Relaxed structures from a DFT study of a free-standing (001) film of 5 cation layers cut from monoclinic (P21/c) Hf0.5Zr0.5O2; Hf and Zr in alternate planes, bare

They can include metastable forms, forms that only their symmetry keeps from distorting, and reference structures, such as a clean host or a free molecule. Many lattices were held, and may come from another functional. Learned potentials proposed many of the starting structures, and made any amorphous part.

A film (5 Hf, 20 O and 5 Zr atoms), relaxed in r2SCAN+rVV10:
30
Lattice="5.1087 0 0 0 5.2076 0 0 0 26.6" pbc="T T F"
O 4.093 1.462 6.996
O 1.337 4.157 7.304
Hf 2.863 0.216 7.928
Zr 0.139 2.763 8.105
O 1.607 1.507 8.682
O 3.666 3.87 9.031
O 3.98 1.204 9.58
O 0.909 3.556 10.035
Hf 2.529 2.367 10.486
Zr 4.809 4.962 10.836
O 1.299 0.983 11.29
O 3.223 3.879 11.773
O 3.644 1.327 12.168
O 0.484 4.228 12.708
Hf 2.123 0.212 13.11
Zr 4.37 2.81 13.493
O 0.897 1.605 13.915
O 2.811 3.92 14.425
O 3.235 1.263 14.817
O 0.069 3.551 15.346
Hf 1.687 2.355 15.764
Zr 3.949 4.966 16.122
O 0.481 0.95 16.564
O 2.459 3.823 17.022
O 2.8 1.293 17.559
O 4.859 4.13 17.953
Hf 1.239 0.173 18.454
Zr 3.615 2.832 18.726
O 0.075 1.556 19.295
O 2.385 4.132 19.604
